Relaxed crystal structures

La2CuS4 (P21/c), relaxed in r2SCAN+rVV10:
{"group": "P2_1/c", "cell": {"a": 7.732, "b": 7.554, "c": 10.83, "beta": 104.39}, "sites": [["La", "4e", 0.0285, 0.1241, 0.3252], ["La", "4e", 0.4403, 0.2029, 0.1414], ["Cu", "4e", 0.1799, 0.6158, 0.4949], ["S", "4e", 0.0535, 0.2141, 0.5865], ["S", "4e", 0.2523, 0.6056, 0.7072], ["S", "4e", 0.2922, 0.0697, 0.8735], ["S", "4e", 0.3909, 0.5575, 0.0275]]}
